Relaxed structures: F-43m SiGe(110) on R-3 SbI3(01-12)

6 cells of SiGe(110) on 2 of SbI3(01-12), with [1-10] along [2-1-10]; the film is strained by −1.9% and −5.0% in the plane and +2.1% along its normal. The learned potential PET-MAD placed the film on the substrate, for up to three pairs of terminations. DFT then relaxed up to 6 Å on each side of the interface, with the rest of the substrate held and the rest of the film rigid, and the same atoms of each slab alone.

The interface (Ge72H12I48Sb16Si72), relaxed in r2SCAN+rVV10:
220
Lattice="7.4315 0 0 0 16.2733 0 0 0 60.48" pbc="T T F"
I 2.566 1.268 7.449
I 2.566 9.405 7.449
I 1.199 5.223 7.527
I 1.199 13.36 7.527
Sb 0.169 7.597 8.47
Sb 0.169 15.734 8.47
I 6.172 2.467 9.279
I 5.007 6.396 9.314
I 6.172 10.604 9.279
I 5.007 14.532 9.314
Sb 3.89 1.032 10.099
Sb 3.89 9.168 10.099
I 2.508 3.516 11.084
I 1.173 7.474 11.07
I 2.508 11.653 11.084
I 1.173 15.611 11.07
I 6.195 4.684 12.934
I 6.195 12.82 12.934
I 4.919 0.529 12.965
I 4.919 8.666 12.965
Sb 3.716 3.129 13.85
Sb 3.716 11.266 13.85
I 2.44 5.783 14.705
I 2.44 13.919 14.705
I 1.276 1.659 14.785
I 1.276 9.795 14.785
Sb 0 4.312 15.64
Sb 0 12.449 15.64
I 6.228 6.912 16.525
I 6.228 15.049 16.525
I 4.952 2.758 16.556
I 4.952 10.894 16.556
I 1.203 3.923 18.433
I 2.479 8.077 18.402
I 1.203 12.059 18.433
I 2.479 16.214 18.402
Sb 0 6.523 19.318
Sb 0 14.66 19.318
I 6.156 1.04 20.173
I 6.156 9.176 20.173
I 4.992 5.052 20.253
I 4.992 13.189 20.253
Sb 3.716 7.706 21.109
Sb 3.716 15.842 21.109
I 2.512 2.169 21.993
I 1.237 6.151 22.024
I 2.512 10.306 21.993
I 1.237 14.288 22.024
I 4.977 7.353 23.841
I 6.31 11.555 23.787
I 4.88 15.421 23.801
I 6.056 3.228 24.291
Sb 3.989 10.109 24.538
Sb 3.584 1.947 24.681
I 2.337 4.328 25.632
I 1.503 8.634 25.752
I 1.13 16.234 25.775
I 2.665 12.569 25.9
Sb 0.363 11.071 26.964
I 5.309 9.149 27.28
I 4.518 0.999 27.823
I 5.931 13.404 27.804
Sb 0.442 1.916 28.103
I 7.381 6.268 28.057
Ge 2.335 8.712 29.369
Ge 2.265 14.365 29.397
Ge 2.219 3.488 29.662
Si 0.719 10.485 29.667
Si 0.665 16.151 29.808
Ge 6.259 3.438 29.862
Si 4.04 15.863 29.906
Ge 6.046 9.456 30.03
Ge 6.143 14.82 30.008
Si 4.249 4.591 30.058
Si 0.512 5.043 30.13
Si 3.853 10.218 30.341
Ge 4.234 6.344 31.738
Ge 0.602 11.839 31.718
Si 2.305 13.479 31.693
Si 6.107 7.787 31.776
Si 2.523 7.982 31.751
Si 6.135 13.223 31.791
Ge 0.535 0.982 31.913
Ge 4.162 0.971 31.862
Si 6.054 2.327 31.942
Si 2.361 2.457 31.869
Ge 0.642 6.551 31.909
Ge 4.117 11.995 31.874
Ge 2.396 3.749 33.85
Ge 6.103 3.738 33.84
Si 0.542 5.166 33.845
Si 4.253 5.153 33.832
Ge 2.416 9.156 33.83
Ge 6.081 9.157 33.782
Si 0.54 10.563 33.77
Si 4.237 10.61 33.837
Ge 2.349 14.544 33.828
Ge 6.091 14.541 33.809
Si 4.21 15.946 33.847
Si 0.517 15.967 33.88
Ge 0.525 1.019 35.825
Ge 4.24 1.019 35.825
Si 2.384 2.434 35.825
Si 6.099 2.434 35.825
Ge 0.525 6.443 35.825
Ge 4.24 6.443 35.825
Si 2.384 7.858 35.825
Si 6.099 7.858 35.825
Ge 0.525 11.868 35.825
Ge 4.24 11.868 35.825
Si 2.384 13.283 35.825
Si 6.099 13.283 35.825
Ge 2.382 3.731 37.821
Ge 6.098 3.731 37.821
Si 0.526 5.146 37.821
Si 4.241 5.146 37.821
Ge 2.382 9.156 37.821
Ge 6.098 9.156 37.821
Si 0.526 10.57 37.821
Si 4.241 10.57 37.821
Ge 2.382 14.58 37.821
Ge 6.098 14.58 37.821
Si 0.526 15.995 37.821
Si 4.241 15.995 37.821
Ge 0.525 1.019 39.817
Ge 4.24 1.019 39.817
Si 2.384 2.434 39.817
Si 6.099 2.434 39.817
Ge 0.525 6.443 39.817
Ge 4.24 6.443 39.817
Si 2.384 7.858 39.817
Si 6.099 7.858 39.817
Ge 0.525 11.868 39.817
Ge 4.24 11.868 39.817
Si 2.384 13.283 39.817
Si 6.099 13.283 39.817
Ge 2.382 3.731 41.813
Ge 6.098 3.731 41.813
Si 0.526 5.146 41.814
Si 4.241 5.146 41.814
Ge 2.382 9.156 41.813
Ge 6.098 9.156 41.813
Si 0.526 10.57 41.814
Si 4.241 10.57 41.814
Ge 2.382 14.58 41.813
Ge 6.098 14.58 41.813
Si 0.526 15.995 41.814
Si 4.241 15.995 41.814
Ge 0.525 1.019 43.81
Ge 4.24 1.019 43.81
Si 2.384 2.434 43.81
Si 6.099 2.434 43.81
Ge 0.525 6.443 43.81
Ge 4.24 6.443 43.81
Si 2.384 7.858 43.81
Si 6.099 7.858 43.81
Ge 0.525 11.868 43.81
Ge 4.24 11.868 43.81
Si 2.384 13.283 43.81
Si 6.099 13.283 43.81
Ge 2.382 3.731 45.806
Ge 6.098 3.731 45.806
Si 0.526 5.146 45.806
Si 4.241 5.146 45.806
Ge 2.382 9.156 45.806
Ge 6.098 9.156 45.806
Si 0.526 10.57 45.806
Si 4.241 10.57 45.806
Ge 2.382 14.58 45.806
Ge 6.098 14.58 45.806
Si 0.526 15.995 45.806
Si 4.241 15.995 45.806
Ge 0.526 1.018 47.795
Ge 4.242 1.018 47.795
Si 2.383 2.434 47.798
Si 6.099 2.434 47.798
Ge 0.526 6.443 47.795
Ge 4.242 6.443 47.795
Si 2.383 7.858 47.798
Si 6.099 7.858 47.798
Ge 0.526 11.867 47.795
Ge 4.242 11.867 47.795
Si 2.383 13.282 47.798
Si 6.099 13.282 47.798
Ge 2.386 3.732 49.788
Ge 6.102 3.732 49.788
Si 0.528 5.154 49.793
Si 4.244 5.154 49.793
Ge 2.386 9.156 49.788
Ge 6.102 9.156 49.788
Si 0.528 10.578 49.793
Si 4.244 10.578 49.793
Ge 2.386 14.581 49.788
Ge 6.102 14.581 49.788
Si 0.528 16.003 49.793
Si 4.244 16.003 49.793
Ge 0.527 1.04 51.766
Ge 4.243 1.04 51.766
Si 2.386 2.442 51.779
Si 6.101 2.442 51.779
Ge 0.527 6.464 51.766
Ge 4.243 6.464 51.766
Si 2.386 7.866 51.779
Si 6.101 7.866 51.779
Ge 0.527 11.889 51.766
Ge 4.243 11.889 51.766
Si 2.386 13.291 51.779
Si 6.101 13.291 51.779
H 0.529 0.1 52.982
H 4.245 0.1 52.982
H 2.386 3.361 52.954
H 6.102 3.361 52.954
H 0.529 5.525 52.982
H 4.245 5.525 52.982
H 2.386 8.785 52.954
H 6.102 8.785 52.954
H 0.529 10.949 52.982
H 4.245 10.949 52.982
H 2.386 14.21 52.954
H 6.102 14.21 52.954

The strained slab of F-43m SiGe(110) alone (Ge72H12Si72), relaxed in r2SCAN+rVV10:
156
Lattice="7.4315 0 0 0 16.2733 0 0 0 38.4" pbc="T T F"
Ge 2.382 3.43 7.453
Ge 6.098 3.431 7.454
Ge 2.384 8.856 7.453
Ge 6.099 8.856 7.454
Ge 2.384 14.28 7.452
Ge 6.1 14.28 7.453
Si 0.524 4.646 8.278
Si 4.239 4.646 8.278
Si 0.526 10.071 8.278
Si 4.242 10.071 8.278
Si 0.526 15.495 8.277
Si 4.242 15.495 8.277
Si 2.385 2.456 9.725
Si 6.1 2.456 9.725
Si 2.383 7.881 9.725
Si 6.099 7.881 9.725
Si 2.384 13.306 9.724
Si 6.099 13.305 9.725
Ge 0.526 1.009 9.825
Ge 4.242 1.008 9.825
Ge 0.525 6.433 9.825
Ge 4.241 6.433 9.825
Ge 0.526 11.858 9.825
Ge 4.241 11.859 9.825
Ge 2.384 3.703 11.781
Ge 6.1 3.703 11.781
Si 0.526 5.13 11.831
Si 4.242 5.13 11.831
Ge 2.384 9.128 11.781
Ge 6.099 9.128 11.781
Si 0.526 10.555 11.831
Si 4.241 10.555 11.831
Ge 2.384 14.552 11.781
Ge 6.1 14.552 11.781
Si 0.526 15.979 11.831
Si 4.242 15.978 11.831
Ge 0.526 1.014 13.807
Ge 4.241 1.014 13.807
Si 2.385 2.428 13.807
Si 6.1 2.428 13.807
Ge 0.526 6.438 13.807
Ge 4.241 6.438 13.807
Si 2.385 7.853 13.807
Si 6.1 7.853 13.807
Ge 0.526 11.862 13.807
Ge 4.241 11.862 13.807
Si 2.385 13.277 13.807
Si 6.1 13.277 13.807
Ge 2.384 3.726 15.803
Ge 6.099 3.726 15.803
Si 0.527 5.14 15.803
Si 4.242 5.14 15.803
Ge 2.384 9.15 15.803
Ge 6.099 9.15 15.803
Si 0.527 10.565 15.803
Si 4.242 10.565 15.803
Ge 2.384 14.575 15.803
Ge 6.099 14.575 15.803
Si 0.527 15.989 15.803
Si 4.242 15.989 15.803
Ge 0.526 1.014 17.799
Ge 4.241 1.014 17.799
Si 2.385 2.428 17.799
Si 6.1 2.428 17.799
Ge 0.526 6.438 17.799
Ge 4.241 6.438 17.799
Si 2.385 7.853 17.799
Si 6.1 7.853 17.799
Ge 0.526 11.862 17.799
Ge 4.241 11.862 17.799
Si 2.385 13.277 17.799
Si 6.1 13.277 17.799
Ge 2.384 3.726 19.795
Ge 6.099 3.726 19.795
Si 0.527 5.14 19.795
Si 4.242 5.14 19.795
Ge 2.384 9.15 19.795
Ge 6.099 9.15 19.795
Si 0.527 10.565 19.795
Si 4.242 10.565 19.795
Ge 2.384 14.575 19.795
Ge 6.099 14.575 19.795
Si 0.527 15.989 19.795
Si 4.242 15.989 19.795
Ge 0.526 1.014 21.791
Ge 4.241 1.014 21.791
Si 2.385 2.428 21.791
Si 6.1 2.428 21.791
Ge 0.526 6.438 21.791
Ge 4.241 6.438 21.791
Si 2.385 7.853 21.791
Si 6.1 7.853 21.791
Ge 0.526 11.862 21.791
Ge 4.241 11.862 21.791
Si 2.385 13.277 21.791
Si 6.1 13.277 21.791
Ge 2.384 3.726 23.788
Ge 6.099 3.726 23.788
Si 0.527 5.14 23.788
Si 4.242 5.14 23.788
Ge 2.384 9.15 23.788
Ge 6.099 9.15 23.788
Si 0.527 10.565 23.788
Si 4.242 10.565 23.788
Ge 2.384 14.575 23.788
Ge 6.099 14.575 23.788
Si 0.527 15.989 23.788
Si 4.242 15.989 23.788
Ge 0.527 1.013 25.777
Ge 4.243 1.013 25.777
Si 2.384 2.428 25.78
Si 6.1 2.428 25.78
Ge 0.527 6.437 25.777
Ge 4.243 6.437 25.777
Si 2.384 7.853 25.78
Si 6.1 7.853 25.78
Ge 0.527 11.862 25.777
Ge 4.243 11.862 25.777
Si 2.384 13.277 25.78
Si 6.1 13.277 25.78
Ge 2.387 3.727 27.769
Ge 6.103 3.727 27.769
Si 0.529 5.149 27.774
Si 4.245 5.149 27.774
Ge 2.387 9.151 27.769
Ge 6.103 9.151 27.769
Si 0.529 10.573 27.774
Si 4.245 10.573 27.774
Ge 2.387 14.575 27.769
Ge 6.103 14.575 27.769
Si 0.529 15.997 27.774
Si 4.245 15.997 27.774
Ge 0.528 1.034 29.748
Ge 4.244 1.034 29.748
Ge 0.528 6.459 29.748
Ge 4.244 6.459 29.748
Ge 0.528 11.883 29.748
Ge 4.244 11.883 29.748
Si 2.387 2.436 29.761
Si 6.103 2.436 29.761
Si 2.387 7.861 29.761
Si 6.103 7.861 29.761
Si 2.387 13.285 29.761
Si 6.103 13.285 29.761
H 2.387 3.356 30.936
H 6.103 3.356 30.936
H 2.387 8.78 30.936
H 6.103 8.78 30.936
H 2.387 14.204 30.936
H 6.103 14.204 30.936
H 0.53 0.095 30.963
H 4.246 0.095 30.963
H 0.53 5.519 30.963
H 4.246 5.519 30.963
H 0.53 10.944 30.963
H 4.246 10.944 30.963
